Relaxed point defects in BaNb7O9 (P4/mmm)

Each is one defect in a periodic cell, named by the atoms that it adds and removes. Nearby atoms may have rearranged, and its site needn't be the most stable one. Unless it was free, the lattice is the bulk crystal's, which may come from another functional.

One interstitial Ni atom (Ba5Nb35NiO45, net moment 1 μB), relaxed in r2SCAN with the lattice free:
86
Lattice="8.4152 -4.2076 0 4.2076 8.4152 0 0 0 12.4897" pbc="T T T"
O 4.216 -2.099 1.999
O 8.424 -2.084 1.97
O 2.127 0.004 1.97
O 6.317 0.008 2.001
O 4.219 2.111 2.001
O 8.42 2.106 2.001
O 2.112 4.212 1.999
O 6.322 4.209 2.001
O 10.512 4.213 1.97
O 4.215 6.301 1.97
Nb 6.314 -2.091 2.083
Nb 2.12 2.114 2.083
Nb 6.319 2.108 2.094
Nb 10.518 2.103 2.083
Nb 6.325 6.307 2.083
Nb 8.421 -2.085 4.042
O 0.008 0.005 3.975
Nb 2.126 0.007 4.042
Nb 10.513 4.21 4.042
Nb 4.218 6.302 4.042
Nb 4.216 -2.099 4.085
Nb 6.318 0.003 4.088
Nb 4.214 2.11 4.088
Nb 8.425 2.107 4.088
Nb 2.112 4.212 4.085
Nb 6.321 4.214 4.088
O 4.215 0.005 4.166
O 8.423 0.004 4.166
O 4.216 4.212 4.166
O 8.423 4.212 4.166
O 4.216 -2.099 6.234
Nb 6.288 -2.056 6.234
O 8.427 -2.131 6.234
Ni 0.008 0.005 6.234
O 2.08 0.001 6.234
O 6.324 0.012 6.234
Nb 2.155 2.139 6.234
O 4.223 2.104 6.234
Nb 6.319 2.108 6.234
O 8.416 2.113 6.234
Nb 10.484 2.078 6.234
O 2.112 4.212 6.234
O 6.315 4.205 6.234
O 10.559 4.216 6.234
O 4.212 6.348 6.234
Nb 6.35 6.273 6.234
O 4.215 0.005 8.301
O 8.423 0.004 8.301
O 4.216 4.212 8.301
O 8.423 4.212 8.301
Nb 4.216 -2.099 8.383
Nb 8.421 -2.085 8.426
Nb 2.126 0.007 8.426
Nb 6.318 0.003 8.38
Nb 4.214 2.11 8.38
Nb 8.425 2.107 8.38
Nb 2.112 4.212 8.383
Nb 6.321 4.214 8.38
Nb 10.513 4.21 8.426
Nb 4.218 6.302 8.426
O 0.008 0.005 8.493
Nb 6.314 -2.091 10.384
Nb 2.12 2.114 10.384
Nb 6.319 2.108 10.373
Nb 10.518 2.103 10.384
Nb 6.325 6.307 10.384
O 4.216 -2.099 10.468
O 8.424 -2.084 10.497
O 2.127 0.004 10.497
O 6.317 0.008 10.466
O 4.219 2.111 10.466
O 8.42 2.106 10.466
O 2.112 4.212 10.468
O 6.322 4.209 10.466
O 10.512 4.213 10.497
O 4.215 6.301 10.497
O 6.31 -2.084 12.479
Ba 0.008 0.005 12.479
Ba 4.22 0.007 12.479
Ba 8.42 0.009 12.479
O 2.127 2.118 12.479
O 6.319 2.108 12.479
O 10.511 2.099 12.479
Ba 4.218 4.208 12.479
Ba 8.419 4.209 12.479
O 6.329 6.3 12.479
